Relaxed structures from a DFT study of the etch step *CuCl + *Cl → CuCl2(g) (the Cu is an adatom, and takes Cl from the terrace) on Cu(111) with 4.6 Cl per nm² on its terrace

They can include metastable forms and reference structures, such as a clean host or a free molecule. Learned potentials proposed many of the starting structures, and made any amorphous part.

A slab (Cl5Cu65), relaxed in r2SCAN+rVV10 with the first 32 atoms held:
70
Lattice="10.07 0 0 -5.035 8.7209 0 0 0 22.5" pbc="T T F"
Cu 0 1.454 6
Cu 2.518 1.454 6
Cu 5.035 1.454 6
Cu 7.553 1.454 6
Cu -1.259 3.634 6
Cu 1.259 3.634 6
Cu 3.776 3.634 6
Cu 6.294 3.634 6
Cu -2.517 5.814 6
Cu 0 5.814 6
Cu 2.517 5.814 6
Cu 5.035 5.814 6
Cu -3.776 7.994 6
Cu -1.259 7.994 6
Cu 1.259 7.994 6
Cu 3.776 7.994 6
Cu 1.259 0.727 8.056
Cu 3.776 0.727 8.056
Cu 6.294 0.727 8.056
Cu 8.811 0.727 8.056
Cu 0 2.907 8.056
Cu 2.517 2.907 8.056
Cu 5.035 2.907 8.056
Cu 7.552 2.907 8.056
Cu -1.259 5.087 8.056
Cu 1.259 5.087 8.056
Cu 3.776 5.087 8.056
Cu 6.294 5.087 8.056
Cu -2.518 7.267 8.056
Cu 0 7.267 8.056
Cu 2.518 7.267 8.056
Cu 5.035 7.267 8.056
Cu 5.031 0.002 10.128
Cu 10.062 0.009 10.117
Cu 1.248 2.17 10.064
Cu 3.794 2.167 10.084
Cu 6.287 2.166 10.1
Cu 8.8 2.173 10.123
Cu -2.504 4.364 10.118
Cu -0.02 4.381 10.091
Cu 2.509 4.371 10.075
Cu 5.038 4.389 10.091
Cu -3.777 6.543 10.112
Cu 3.757 6.527 10.139
Cu -1.261 6.556 10.101
Cu -2.521 8.711 10.123
Cu 2.528 8.713 10.12
Cu 1.269 6.539 10.164
Cu 1.221 3.632 12.016
Cu 2.532 1.483 12.129
Cu 7.544 1.473 12.148
Cu 3.818 3.628 12.051
Cu 6.284 3.647 12.085
Cu -3.742 8.042 12.145
Cu 3.753 7.988 12.146
Cu 0.016 1.447 12.157
Cu 4.984 1.494 12.223
Cu -1.297 3.636 12.171
Cu -2.536 5.792 12.15
Cu -0.005 5.811 12.155
Cu 5.041 5.773 12.177
Cu -1.273 8.027 12.162
Cu 1.268 7.969 12.161
Cu 2.5 5.756 12.265
Cu 2.49 3.137 13.928
Cl 6.333 0.684 14.003
Cl -1.281 6.543 13.988
Cl 5.083 7.362 13.962
Cl -0.382 2.676 14.098
Cl 2.334 5.242 14.56

A slab (Cl5Cu65), relaxed in r2SCAN+rVV10 with the first 32 atoms held:
70
Lattice="10.07 0 0 -5.035 8.7209 0 0 0 22.5" pbc="T T F"
Cu 0 1.454 6
Cu 2.518 1.454 6
Cu 5.035 1.454 6
Cu 7.553 1.454 6
Cu -1.259 3.634 6
Cu 1.259 3.634 6
Cu 3.776 3.634 6
Cu 6.294 3.634 6
Cu -2.517 5.814 6
Cu 0 5.814 6
Cu 2.517 5.814 6
Cu 5.035 5.814 6
Cu -3.776 7.994 6
Cu -1.259 7.994 6
Cu 1.259 7.994 6
Cu 3.776 7.994 6
Cu 1.259 0.727 8.056
Cu 3.776 0.727 8.056
Cu 6.294 0.727 8.056
Cu 8.811 0.727 8.056
Cu 0 2.907 8.056
Cu 2.517 2.907 8.056
Cu 5.035 2.907 8.056
Cu 7.552 2.907 8.056
Cu -1.259 5.087 8.056
Cu 1.259 5.087 8.056
Cu 3.776 5.087 8.056
Cu 6.294 5.087 8.056
Cu -2.518 7.267 8.056
Cu 0 7.267 8.056
Cu 2.518 7.267 8.056
Cu 5.035 7.267 8.056
Cu 0.004 0.009 10.1
Cu 5.035 0.008 10.107
Cu 7.528 0.012 10.115
Cu -1.247 2.174 10.127
Cu 1.249 2.156 10.094
Cu 6.286 2.196 10.135
Cu 5.019 4.349 10.147
Cu -0.03 4.363 10.077
Cu 2.534 4.352 10.061
Cu 7.549 4.351 10.114
Cu -3.774 6.542 10.11
Cu -1.267 6.547 10.138
Cu 3.807 6.532 10.082
Cu 1.247 6.565 10.075
Cu -2.499 8.714 10.113
Cu 3.762 2.19 10.165
Cu 1.239 3.62 12.001
Cu 2.53 5.853 12.026
Cu 7.538 1.426 12.147
Cu -3.784 7.958 12.126
Cu 3.758 7.978 12.071
Cu -0.024 1.439 12.216
Cu 2.51 1.464 12.16
Cu 5.026 1.48 12.16
Cu 6.278 3.627 12.177
Cu -1.213 3.662 12.184
Cu -2.454 5.826 12.152
Cu 0.037 5.791 12.153
Cu 4.988 5.841 12.162
Cu 1.281 7.95 12.21
Cu -1.241 7.979 12.162
Cu 3.721 3.648 12.275
Cu 1.497 4.931 13.912
Cl 5.048 0.074 14.016
Cl 1.391 0.543 13.996
Cl 8.43 2.325 14.043
Cl 6.326 5.24 13.964
Cl 3.18 3.729 14.598

A slab (Cl5Cu65), relaxed in r2SCAN+rVV10 with the first 32 atoms held:
70
Lattice="10.07 0 0 -5.035 8.7209 0 0 0 22.5" pbc="T T F"
Cu 0 1.454 6
Cu 2.518 1.454 6
Cu 5.035 1.454 6
Cu 7.553 1.454 6
Cu -1.259 3.634 6
Cu 1.259 3.634 6
Cu 3.776 3.634 6
Cu 6.294 3.634 6
Cu -2.517 5.814 6
Cu 0 5.814 6
Cu 2.517 5.814 6
Cu 5.035 5.814 6
Cu -3.776 7.994 6
Cu -1.259 7.994 6
Cu 1.259 7.994 6
Cu 3.776 7.994 6
Cu 1.259 0.727 8.056
Cu 3.776 0.727 8.056
Cu 6.294 0.727 8.056
Cu 8.811 0.727 8.056
Cu 0 2.907 8.056
Cu 2.517 2.907 8.056
Cu 5.035 2.907 8.056
Cu 7.552 2.907 8.056
Cu -1.259 5.087 8.056
Cu 1.259 5.087 8.056
Cu 3.776 5.087 8.056
Cu 6.294 5.087 8.056
Cu -2.518 7.267 8.056
Cu 0 7.267 8.056
Cu 2.518 7.267 8.056
Cu 5.035 7.267 8.056
Cu 2.513 4.363 10.042
Cu 0.012 0.007 10.101
Cu 2.524 0.002 10.109
Cu 5.018 0.001 10.116
Cu 7.537 0.013 10.102
Cu 1.253 2.157 10.081
Cu 3.776 2.179 10.135
Cu 6.294 2.191 10.136
Cu 8.79 2.173 10.114
Cu -2.516 4.358 10.112
Cu -0.017 4.378 10.102
Cu 5.03 4.362 10.107
Cu -3.774 6.537 10.12
Cu 3.805 6.538 10.076
Cu 1.236 6.559 10.109
Cu -1.257 6.538 10.173
Cu 1.271 3.609 12.016
Cu 2.552 5.846 12.016
Cu 0.007 1.426 12.133
Cu -1.251 3.644 12.137
Cu 6.26 3.631 12.137
Cu -3.809 7.987 12.141
Cu 3.779 7.973 12.066
Cu 7.571 1.448 12.215
Cu 2.51 1.493 12.195
Cu 4.992 1.507 12.155
Cu 3.712 3.665 12.18
Cu -2.489 5.809 12.161
Cu 4.985 5.829 12.212
Cu -1.256 7.988 12.167
Cu 1.269 7.973 12.157
Cu 0.039 5.8 12.266
Cu 2.178 4.587 13.933
Cl 6.081 0.664 13.986
Cl -0.917 2.322 14.02
Cl 6.346 5.046 13.995
Cl -2.586 8.686 13.997
Cl 0.412 5.71 14.589

A slab (Cl3Cu64), relaxed in r2SCAN+rVV10 with the first 32 atoms held:
67
Lattice="10.07 0 0 -5.035 8.7209 0 0 0 22.5" pbc="T T F"
Cu 0 1.454 6
Cu 2.518 1.454 6
Cu 5.035 1.454 6
Cu 7.553 1.454 6
Cu -1.259 3.634 6
Cu 1.259 3.634 6
Cu 3.776 3.634 6
Cu 6.294 3.634 6
Cu -2.517 5.814 6
Cu 0 5.814 6
Cu 2.517 5.814 6
Cu 5.035 5.814 6
Cu -3.776 7.994 6
Cu -1.259 7.994 6
Cu 1.259 7.994 6
Cu 3.776 7.994 6
Cu 1.259 0.727 8.056
Cu 3.776 0.727 8.056
Cu 6.294 0.727 8.056
Cu 8.811 0.727 8.056
Cu 0 2.907 8.056
Cu 2.517 2.907 8.056
Cu 5.035 2.907 8.056
Cu 7.552 2.907 8.056
Cu -1.259 5.087 8.056
Cu 1.259 5.087 8.056
Cu 3.776 5.087 8.056
Cu 6.294 5.087 8.056
Cu -2.518 7.267 8.056
Cu 0 7.267 8.056
Cu 2.518 7.267 8.056
Cu 5.035 7.267 8.056
Cu 2.515 0.002 10.107
Cu 7.535 0.006 10.091
Cu 1.27 2.178 10.099
Cu 3.779 2.164 10.127
Cu 6.287 2.192 10.121
Cu 8.787 2.171 10.102
Cu -0.001 4.363 10.071
Cu 2.51 4.366 10.077
Cu 5.038 4.365 10.098
Cu 7.545 4.365 10.095
Cu -3.779 6.546 10.129
Cu -1.277 6.544 10.127
Cu 3.786 6.528 10.112
Cu 1.256 6.566 10.106
Cu -5.028 8.719 10.1
Cu -0.01 8.719 10.118
Cu -0.015 1.478 12.101
Cu -1.222 3.633 12.095
Cu 6.29 3.625 12.141
Cu 1.251 3.651 12.121
Cu 3.733 3.652 12.092
Cu 0.015 5.794 12.112
Cu 2.5 5.807 12.118
Cu 3.77 7.993 12.089
Cu 2.492 1.501 12.181
Cu 5.001 1.491 12.156
Cu 7.6 1.471 12.167
Cu -2.476 5.799 12.166
Cu 4.977 5.836 12.185
Cu 1.261 7.949 12.176
Cu -3.825 8.018 12.156
Cu -1.256 7.966 12.154
Cl 6.279 0.762 13.98
Cl 6.285 5.067 13.992
Cl -2.518 8.705 13.997

A slab (Cl3Cu64), relaxed in r2SCAN+rVV10 with the first 32 atoms held:
67
Lattice="10.07 0 0 -5.035 8.7209 0 0 0 22.5" pbc="T T F"
Cu 0 1.454 6
Cu 2.518 1.454 6
Cu 5.035 1.454 6
Cu 7.553 1.454 6
Cu -1.259 3.634 6
Cu 1.259 3.634 6
Cu 3.776 3.634 6
Cu 6.294 3.634 6
Cu -2.517 5.814 6
Cu 0 5.814 6
Cu 2.517 5.814 6
Cu 5.035 5.814 6
Cu -3.776 7.994 6
Cu -1.259 7.994 6
Cu 1.259 7.994 6
Cu 3.776 7.994 6
Cu 1.259 0.727 8.056
Cu 3.776 0.727 8.056
Cu 6.294 0.727 8.056
Cu 8.811 0.727 8.056
Cu 0 2.907 8.056
Cu 2.517 2.907 8.056
Cu 5.035 2.907 8.056
Cu 7.552 2.907 8.056
Cu -1.259 5.087 8.056
Cu 1.259 5.087 8.056
Cu 3.776 5.087 8.056
Cu 6.294 5.087 8.056
Cu -2.518 7.267 8.056
Cu 0 7.267 8.056
Cu 2.518 7.267 8.056
Cu 5.035 7.267 8.056
Cu 2.512 0.002 10.074
Cu 5.026 0.024 10.107
Cu 7.554 0.005 10.101
Cu 10.061 0.005 10.1
Cu 1.235 2.193 10.135
Cu 3.775 2.19 10.094
Cu 6.295 2.179 10.135
Cu 8.807 2.176 10.101
Cu 0.007 4.369 10.096
Cu 2.526 4.355 10.12
Cu 5.026 4.357 10.094
Cu 7.527 4.357 10.107
Cu -1.24 6.53 10.107
Cu 1.255 6.53 10.096
Cu 6.29 6.545 10.074
Cu 3.753 6.554 10.135
Cu 2.504 1.422 12.092
Cu 3.766 3.64 12.144
Cu -1.277 3.658 12.073
Cu -2.526 5.833 12.119
Cu 5.055 5.841 12.092
Cu -3.752 7.98 12.103
Cu -1.28 7.992 12.119
Cu 1.229 7.997 12.073
Cu 5.01 1.403 12.179
Cu 0.026 1.459 12.177
Cu 7.533 1.465 12.15
Cu 1.251 3.599 12.165
Cu 6.325 3.68 12.179
Cu -0.046 5.84 12.185
Cu 2.544 5.838 12.165
Cu 3.785 7.968 12.177
Cl 8.767 0.751 14.009
Cl 5.026 2.911 13.995
Cl 1.284 5.072 13.998

A slab (Cl3Cu64), relaxed in r2SCAN+rVV10 with the first 32 atoms held:
67
Lattice="10.07 0 0 -5.035 8.7209 0 0 0 22.5" pbc="T T F"
Cu 0 1.454 6
Cu 2.518 1.454 6
Cu 5.035 1.454 6
Cu 7.553 1.454 6
Cu -1.259 3.634 6
Cu 1.259 3.634 6
Cu 3.776 3.634 6
Cu 6.294 3.634 6
Cu -2.517 5.814 6
Cu 0 5.814 6
Cu 2.517 5.814 6
Cu 5.035 5.814 6
Cu -3.776 7.994 6
Cu -1.259 7.994 6
Cu 1.259 7.994 6
Cu 3.776 7.994 6
Cu 1.259 0.727 8.056
Cu 3.776 0.727 8.056
Cu 6.294 0.727 8.056
Cu 8.811 0.727 8.056
Cu 0 2.907 8.056
Cu 2.517 2.907 8.056
Cu 5.035 2.907 8.056
Cu 7.552 2.907 8.056
Cu -1.259 5.087 8.056
Cu 1.259 5.087 8.056
Cu 3.776 5.087 8.056
Cu 6.294 5.087 8.056
Cu -2.518 7.267 8.056
Cu 0 7.267 8.056
Cu 2.518 7.267 8.056
Cu 5.035 7.267 8.056
Cu 2.503 0.011 10.101
Cu 7.549 0.012 10.126
Cu -1.253 2.176 10.127
Cu 1.255 2.176 10.095
Cu 3.75 2.173 10.102
Cu 6.295 2.186 10.094
Cu 5.05 4.348 10.102
Cu 7.545 4.349 10.101
Cu -0.021 4.351 10.108
Cu 2.517 4.387 10.102
Cu -1.263 6.542 10.08
Cu 1.267 6.547 10.102
Cu 3.767 6.546 10.094
Cu -3.782 6.564 10.108
Cu 0.015 8.714 10.109
Cu 5.021 8.719 10.127
Cu 7.528 1.443 12.141
Cu -0.008 1.48 12.144
Cu 5.003 1.454 12.092
Cu 3.77 3.636 12.109
Cu 1.264 3.661 12.092
Cu -2.515 5.831 12.099
Cu -0.024 5.817 12.099
Cu 5.045 5.795 12.093
Cu -1.256 7.981 12.099
Cu 3.793 7.987 12.142
Cu 2.548 1.479 12.183
Cu -1.228 3.676 12.179
Cu 6.249 3.656 12.182
Cu 2.516 5.774 12.183
Cu -3.764 7.945 12.179
Cu 1.199 8.009 12.181
Cl 1.201 0.725 13.997
Cl 7.572 2.865 13.997
Cl 2.534 7.322 13.998

A slab (Cl5Cu65), relaxed in r2SCAN+rVV10 with the first 32 atoms held:
70
Lattice="10.07 0 0 -5.035 8.7209 0 0 0 22.5" pbc="T T F"
Cu 0 1.454 6
Cu 2.518 1.454 6
Cu 5.035 1.454 6
Cu 7.553 1.454 6
Cu -1.259 3.634 6
Cu 1.259 3.634 6
Cu 3.776 3.634 6
Cu 6.294 3.634 6
Cu -2.517 5.814 6
Cu 0 5.814 6
Cu 2.517 5.814 6
Cu 5.035 5.814 6
Cu -3.776 7.994 6
Cu -1.259 7.994 6
Cu 1.259 7.994 6
Cu 3.776 7.994 6
Cu 1.259 0.727 8.056
Cu 3.776 0.727 8.056
Cu 6.294 0.727 8.056
Cu 8.811 0.727 8.056
Cu 0 2.907 8.056
Cu 2.517 2.907 8.056
Cu 5.035 2.907 8.056
Cu 7.552 2.907 8.056
Cu -1.259 5.087 8.056
Cu 1.259 5.087 8.056
Cu 3.776 5.087 8.056
Cu 6.294 5.087 8.056
Cu -2.518 7.267 8.056
Cu 0 7.267 8.056
Cu 2.518 7.267 8.056
Cu 5.035 7.267 8.056
Cu 5.048 0.001 10.127
Cu 7.552 0.015 10.119
Cu 1.251 2.21 10.076
Cu 3.786 2.174 10.074
Cu 6.277 2.175 10.13
Cu 8.795 2.187 10.089
Cu 0.002 4.34 10.138
Cu -2.521 4.366 10.119
Cu 2.499 4.377 10.125
Cu 5.052 4.363 10.122
Cu -1.266 6.54 10.105
Cu 1.269 6.547 10.089
Cu 3.78 6.534 10.115
Cu 6.29 6.536 10.098
Cu -2.527 8.706 10.083
Cu 5.027 8.704 10.118
Cu 2.478 1.444 12.019
Cu 7.556 1.446 12.145
Cu 0.009 1.462 12.071
Cu 3.777 3.627 12.086
Cu -0.003 5.822 12.083
Cu -1.265 7.996 12.126
Cu 4.977 1.458 12.204
Cu 6.258 3.635 12.172
Cu -1.224 3.657 12.164
Cu -2.483 5.83 12.155
Cu 2.518 5.794 12.167
Cu 5.029 5.791 12.151
Cu -3.775 8.031 12.163
Cu 1.225 8.002 12.152
Cu 3.804 8.03 12.154
Cu 1.274 3.625 12.253
Cl 7.583 2.904 13.991
Cl -3.765 6.556 13.997
Cl 2.533 7.325 13.982
Cu 3.092 2.35 14.177
Cl 4.537 0.781 14.444
Cl 1.475 3.686 14.593

A slab (Cl5Cu65), relaxed in r2SCAN+rVV10 with the first 32 atoms held:
70
Lattice="10.07 0 0 -5.035 8.7209 0 0 0 22.5" pbc="T T F"
Cu 0 1.454 6
Cu 2.518 1.454 6
Cu 5.035 1.454 6
Cu 7.553 1.454 6
Cu -1.259 3.634 6
Cu 1.259 3.634 6
Cu 3.776 3.634 6
Cu 6.294 3.634 6
Cu -2.517 5.814 6
Cu 0 5.814 6
Cu 2.517 5.814 6
Cu 5.035 5.814 6
Cu -3.776 7.994 6
Cu -1.259 7.994 6
Cu 1.259 7.994 6
Cu 3.776 7.994 6
Cu 1.259 0.727 8.056
Cu 3.776 0.727 8.056
Cu 6.294 0.727 8.056
Cu 8.811 0.727 8.056
Cu 0 2.907 8.056
Cu 2.517 2.907 8.056
Cu 5.035 2.907 8.056
Cu 7.552 2.907 8.056
Cu -1.259 5.087 8.056
Cu 1.259 5.087 8.056
Cu 3.776 5.087 8.056
Cu 6.294 5.087 8.056
Cu -2.518 7.267 8.056
Cu 0 7.267 8.056
Cu 2.518 7.267 8.056
Cu 5.035 7.267 8.056
Cu 2.497 0.012 10.123
Cu 5.047 0.007 10.092
Cu 1.275 2.17 10.083
Cu 3.782 2.159 10.123
Cu 6.29 2.171 10.091
Cu 8.789 2.194 10.128
Cu -2.516 4.368 10.089
Cu -0.012 4.371 10.086
Cu 2.512 4.378 10.078
Cu 5.03 4.388 10.096
Cu -3.774 6.542 10.117
Cu -1.261 6.541 10.095
Cu 3.754 6.538 10.136
Cu 2.529 8.712 10.12
Cu 5.025 8.714 10.088
Cu 1.248 6.54 10.167
Cu 1.242 3.616 12.04
Cu 0.004 1.475 12.078
Cu 3.791 3.642 12.075
Cu 6.275 3.641 12.064
Cu -2.547 5.834 12.137
Cu -3.741 8.038 12.143
Cu -1.257 8.013 12.062
Cu 2.521 1.485 12.24
Cu 5.029 1.479 12.176
Cu 7.585 1.478 12.164
Cu -1.26 3.608 12.165
Cu -0.016 5.823 12.178
Cu 2.491 5.769 12.227
Cu 5.027 5.773 12.175
Cu 1.25 7.971 12.162
Cu 3.772 8.009 12.153
Cl 6.367 0.698 14.002
Cl -1.406 5.071 14.003
Cl 5.117 7.318 13.971
Cu 2.453 3.448 14.182
Cl 2.172 5.534 14.534
Cl 2.627 1.351 14.57

A slab (Cl5Cu65), relaxed in r2SCAN+rVV10 with the first 32 atoms held:
70
Lattice="10.07 0 0 -5.035 8.7209 0 0 0 22.5" pbc="T T F"
Cu 0 1.454 6
Cu 2.518 1.454 6
Cu 5.035 1.454 6
Cu 7.553 1.454 6
Cu -1.259 3.634 6
Cu 1.259 3.634 6
Cu 3.776 3.634 6
Cu 6.294 3.634 6
Cu -2.517 5.814 6
Cu 0 5.814 6
Cu 2.517 5.814 6
Cu 5.035 5.814 6
Cu -3.776 7.994 6
Cu -1.259 7.994 6
Cu 1.259 7.994 6
Cu 3.776 7.994 6
Cu 1.259 0.727 8.056
Cu 3.776 0.727 8.056
Cu 6.294 0.727 8.056
Cu 8.811 0.727 8.056
Cu 0 2.907 8.056
Cu 2.517 2.907 8.056
Cu 5.035 2.907 8.056
Cu 7.552 2.907 8.056
Cu -1.259 5.087 8.056
Cu 1.259 5.087 8.056
Cu 3.776 5.087 8.056
Cu 6.294 5.087 8.056
Cu -2.518 7.267 8.056
Cu 0 7.267 8.056
Cu 2.518 7.267 8.056
Cu 5.035 7.267 8.056
Cu 7.552 0.005 10.149
Cu 1.253 2.187 10.06
Cu 3.777 2.198 10.077
Cu 6.293 2.187 10.089
Cu 8.794 2.188 10.088
Cu -0.021 4.373 10.124
Cu 2.534 4.366 10.116
Cu 7.544 4.356 10.099
Cu 1.263 6.539 10.092
Cu 3.767 6.536 10.108
Cu 6.282 6.545 10.093
Cu -1.242 6.56 10.131
Cu -2.524 8.7 10.116
Cu -0.004 8.704 10.116
Cu 5.029 8.713 10.091
Cu 5.042 4.36 10.168
Cu 5.025 1.45 12.059
Cu 0.008 1.475 12.062
Cu 2.478 1.48 12.052
Cu 1.249 3.606 12.092
Cu -2.51 5.827 12.067
Cu 2.525 5.782 12.127
Cu 3.762 8.026 12.149
Cu 7.543 1.438 12.16
Cu 3.768 3.6 12.229
Cu 6.291 3.644 12.174
Cu -1.227 3.652 12.173
Cu -0.021 5.808 12.172
Cu 5.048 5.797 12.16
Cu -3.77 8.02 12.168
Cu -1.287 8.034 12.245
Cu 1.244 8.012 12.169
Cl 7.592 2.893 14.012
Cl 1.323 6.48 13.98
Cl 4.973 7.272 13.989
Cu 3.699 1.623 14.184
Cl 3.879 3.721 14.55
Cl -1.626 8.266 14.555
